Relaxed structures from a DFT study of the aqueous equilibrium [Ag(S2O3)(H2O)]⁻ + S2O3²⁻ ⇌ [Ag(S2O3)2]³⁻ + H2O; ligand, in any protonation state: thiosulfate

They can include metastable forms and fragments. Learned potentials proposed many of the starting structures.

A dissolved species (1 Ag, 6 O and 4 S atoms, charge -3, singlet), relaxed in B3LYP-D4 in a continuum of water:
11
pbc="F F F"
Ag -0.455 -0.816 -1.069
S -0.942 -2.574 0.475
S -1.542 -1.43 2.121
O -1.848 -2.411 3.18
O -0.423 -0.547 2.503
O -2.734 -0.65 1.736
S 0.036 0.911 -2.649
S 1.714 1.742 -1.714
O 2.761 0.706 -1.632
O 1.312 2.205 -0.372
O 2.122 2.865 -2.58

A dissolved species (1 Ag, 6 O and 4 S atoms, charge -3, singlet), relaxed in B3LYP-D4 in a continuum of water:
11
pbc="F F F"
Ag 0.773 0.222 1.096
S -0.139 -1.725 2.143
S -0.277 -2.972 0.468
O -0.811 -4.248 0.982
O -1.197 -2.345 -0.501
O 1.074 -3.134 -0.102
S 1.703 2.17 0.068
S -0.017 2.888 -0.885
O -1.027 3.188 0.147
O -0.496 1.85 -1.818
O 0.416 4.106 -1.597

A dissolved species (1 Ag, 6 O and 4 S atoms, charge -3, singlet), relaxed in B3LYP-D4 in a continuum of water:
11
pbc="F F F"
Ag -0.909 0.392 -1.291
S 0.982 0.19 -2.745
S 2.518 0.112 -1.327
O 2.472 1.347 -0.52
O 3.762 0.022 -2.117
O 2.314 -1.084 -0.489
S -2.868 0.623 0.065
S -2.168 -0.264 1.826
O -1.762 -1.649 1.519
O -1.029 0.533 2.321
O -3.312 -0.222 2.757

A dissolved species (1 Ag, 6 O and 4 S atoms, charge -3, singlet), relaxed in B3LYP-D4 in a continuum of water:
11
pbc="F F F"
Ag -0.88 0.75 0.15
S -1.365 0.709 -2.19
S -1.289 -1.352 -2.546
O 0.052 -1.838 -2.17
O -1.54 -1.5 -3.993
O -2.342 -2.001 -1.741
S -0.454 0.858 2.498
S 1.629 1.061 2.488
O 2.006 1.206 3.908
O 2.21 -0.156 1.89
O 1.975 2.263 1.706

A dissolved species (1 Ag, 6 O and 4 S atoms, charge -3, singlet), relaxed in B3LYP-D4 in a continuum of water:
11
pbc="F F F"
Ag -1.471 0.363 0.41
S -0.803 2.634 0.764
S 1.222 2.304 1.175
O 1.317 1.42 2.353
O 1.784 3.642 1.447
O 1.84 1.684 -0.012
S -2.137 -1.908 0.057
S -0.665 -2.442 -1.331
O 0.655 -2.22 -0.711
O -0.838 -1.607 -2.535
O -0.903 -3.87 -1.617

A dissolved species (1 Ag, 6 O and 4 S atoms, charge -3, singlet), relaxed in B3LYP-D4 in a continuum of water:
11
pbc="F F F"
Ag -1.626 0.129 0.021
S -1.738 -0.675 -2.231
S 0.168 -1.526 -2.372
O 1.168 -0.461 -2.163
O 0.24 -2.083 -3.737
O 0.286 -2.58 -1.346
S -1.571 0.954 2.268
S 0.453 1.475 2.365
O 0.74 2.428 1.276
O 0.628 2.094 3.694
O 1.253 0.244 2.227

A dissolved species with 12 outer waters (1 Ag, 24 H, 18 O and 4 S atoms, charge -3, singlet), relaxed in B3LYP-D4 in a continuum of water:
47
pbc="F F F"
Ag 2.58 0.472 -0.274
S 3.136 -1.667 0.661
S 1.408 -2.631 0.076
O 1.404 -3.929 0.795
O 0.244 -1.813 0.485
O 1.414 -2.824 -1.383
S 1.985 2.632 -1.139
S -0.072 2.351 -1.197
O -0.509 1.743 0.067
O -0.386 1.492 -2.356
O -0.651 3.702 -1.38
O -3.039 0.549 0.336
H -2.168 0.983 0.222
H -3.032 -0.193 -0.316
O -2.963 -1.662 -1.356
H -2.756 -2.261 -0.603
H -2.107 -1.561 -1.838
O -2.86 -0.955 2.675
H -2.926 -0.357 1.892
H -1.91 -0.927 2.931
O -0.564 -1.269 -2.703
H 0.147 -1.761 -2.243
H -0.397 -0.321 -2.518
O 3.62 -5.616 0.816
H 4.313 -5.119 1.276
H 2.852 -5.004 0.796
O -0.323 5.492 0.815
H 0.401 5.023 1.282
H -0.495 4.92 0.039
O 0.642 -3.745 3.5
H 1.433 -3.907 4.035
H 0.942 -3.852 2.57
O -2.22 -3.089 0.953
H -1.306 -2.767 0.805
H -2.569 -2.447 1.612
O 0.055 5.167 -3.638
H -0.179 4.704 -2.802
H 0.918 5.571 -3.462
O -0.087 -1.039 3.144
H 0.136 -1.94 3.465
H 0.091 -1.126 2.184
O 0.283 2.625 -4.891
H 0.254 3.561 -4.598
H 0.065 2.136 -4.072
O 1.81 3.933 1.873
H 1.932 3.484 1.008
H 1.457 3.241 2.455

A dissolved species with 12 outer waters (1 Ag, 28 H, 20 O and 4 S atoms, charge -3, singlet), relaxed in B3LYP-D4 in a continuum of water:
53
pbc="F F F"
Ag 1.627 0.722 -0.444
S 2.76 -1.389 -0.304
S 1.097 -2.604 -0.176
O 1.571 -3.922 0.277
O 0.173 -2.009 0.831
O 0.436 -2.679 -1.488
S 0.58 2.878 -0.611
S -0.635 2.489 -2.225
O -1.743 1.61 -1.791
O 0.154 1.845 -3.297
O -1.158 3.8 -2.676
O 1.279 1.525 3.049
H 1.334 0.543 3.155
H 1.546 1.885 3.908
O -1.798 -0.107 0.41
H -1.649 0.487 -0.357
H -1.023 -0.708 0.456
O -2.315 5.614 -0.879
H -1.874 5.469 -0.029
H -1.912 4.952 -1.48
O -3.349 -1.957 -1.117
H -2.886 -1.372 -0.481
H -3.11 -1.562 -1.985
O -1.516 1.275 2.781
H -1.623 0.837 1.902
H -0.555 1.477 2.845
O 3.418 -5.322 -1.288
H 2.77 -4.814 -0.752
H 3.942 -4.642 -1.737
O 0.583 5.86 -3.409
H -0.011 5.123 -3.148
H 0.374 6.567 -2.781
O 0.212 -0.967 -3.649
H 0.375 -1.465 -2.821
H 0.305 -0.02 -3.42
O 1.123 -1.212 3.287
H 0.28 -1.215 3.794
H 0.849 -1.491 2.383
O -1.895 -3.092 2.447
H -1.827 -2.401 3.139
H -1.195 -2.846 1.812
O -2.544 -0.562 -3.427
H -2.402 0.265 -2.922
H -1.62 -0.848 -3.612
O 2.936 1.694 -3.61
H 1.973 1.782 -3.448
H 3.2 0.938 -3.064
O -1.462 -0.986 4.283
H -1.772 -0.852 5.191
H -1.576 -0.116 3.814
O 2.909 -3.175 4.038
H 2.268 -2.461 3.808
H 3.374 -2.843 4.82
